Cu2Ga2SiGeSe8 (C2)

This crystal was derived from CuInSiSe4 (I-4; itself a constructed crystal) by replacing 50% of the Si by Ge in an ordered pattern, then replacing In by Ga.

How was it computed?
r2SCAN: meta-GGA DFT (VASP), gave the structure
HSE06: hybrid DFT (VASP), at the r2SCAN geometry
PBEsol: plane-wave DFT (VASP), relaxed for itself

Computing times, on virtual CPUs of a shared AMD EPYC server
Method | k-points | One run
r2SCAN (VASP) | 4×4×4 | not given
r2SCAN (GPAW) | 4×4×4 | 5.4 min on 8 CPUs
PBEsol (VASP) | 4×4×4 | not given
HSE06 (VASP) | 3×3×2 | not given
One run is the wall time to compute the 14-atom cell from scratch, at fixed geometry with those k-points, plus any analysis of its bands, orbitals and charges, which differs between methods.

Where are the atoms?
The crystal is monoclinic (C2). Its primitive cell in POSCAR format:
Cu2Ga2SiGeSe8
1.0
-2.8091 2.8091 -5.2215
2.8091 -2.8091 -5.2215
-5.6172 -5.617 0
Ge Si Cu Se Ga
1 1 2 8 2
Direct
0.4988 0.9988 0.75
0.0012 0.5012 0.25
0.9969 0.003 0.0005
0.503 0.4969 0.4995
0.6178 0.116 0.0071
0.1186 0.6162 0.4955
0.6352 0.6239 0.7496
0.1328 0.1395 0.2482
0.616 0.1178 0.4929
0.1162 0.6186 0.0045
0.1239 0.1352 0.7504
0.6395 0.6328 0.2518
0.501 0.4991 0.003
0.9991 0.001 0.497

What is known of its stability?
At 0 K, the machine-learned potential SevenNet-0+D3(BJ) finds no imaginary vibration in a supercell of 56 atoms.

What does the calculation predict?
Property | r2SCAN | HSE06 | PBEsol
Band gap (eV) | 1.39 | 2.15 | 0.91
Formation energy (eV/atom) | −0.508 | n/a | −0.404
Volume per atom (Å³) | 23.54 | n/a | 22.85
Harmonic-mean electron mass (m_e) | 0.253 | n/a | 0.184
Harmonic-mean hole mass (m_e) | 0.42 | n/a | 0.29

In r2SCAN the gap is direct; the valence edge is mainly Cu d and Se p; the conduction edge is mainly Se p and Ge s.